Relaxed structures: P63/mmc WSe2(0001) on R-3m Ba3As2O8(0001)

3 cells of WSe2(0001) on 1 of Ba3As2O8(0001), with [01-10] along [1-210]; the film is strained by +0.7% and +0.7% in the plane and +0.0% along its normal. The learned potential PET-MAD placed the film on the substrate, for up to three pairs of terminations. DFT then relaxed up to 6 Å on each side of the interface, with the rest of the substrate held and the rest of the film rigid, and the same atoms of each slab alone.

The strained slab of P63/mmc WSe2(0001) alone (24 Se and 12 W atoms), relaxed in r2SCAN+rVV10:
36
Lattice="5.7519 0 0 -2.8759 4.9813 0 0 0 38.4" pbc="T T F"
Se 0.936 1.657 7.66
Se 3.812 3.318 7.66
Se 0.936 4.978 7.66
W 2.854 1.657 9.317
W -0.022 3.318 9.317
W 2.854 4.978 9.317
Se 0.936 1.657 10.976
Se 3.812 3.317 10.976
Se 0.936 4.978 10.976
Se 2.85 1.647 14.267
Se -0.026 3.308 14.267
Se 2.85 4.968 14.267
W 0.932 1.648 15.926
W 3.808 3.308 15.926
W 0.932 4.969 15.926
Se 2.85 1.648 17.586
Se -0.026 3.308 17.586
Se 2.85 4.969 17.586
Se 0.939 1.659 20.81
Se 3.815 3.319 20.81
Se 0.939 4.979 20.81
W 2.857 1.658 22.469
W -0.019 3.318 22.469
W 2.857 4.979 22.469
Se 0.939 1.657 24.129
Se 3.815 3.318 24.129
Se 0.939 4.978 24.129
Se 2.864 1.652 27.45
Se -0.012 3.313 27.45
Se 2.864 4.973 27.45
W 0.945 1.654 29.103
W 3.821 3.314 29.103
W 0.945 4.975 29.103
Se 2.866 1.654 30.759
Se -0.01 3.314 30.759
Se 2.866 4.975 30.759
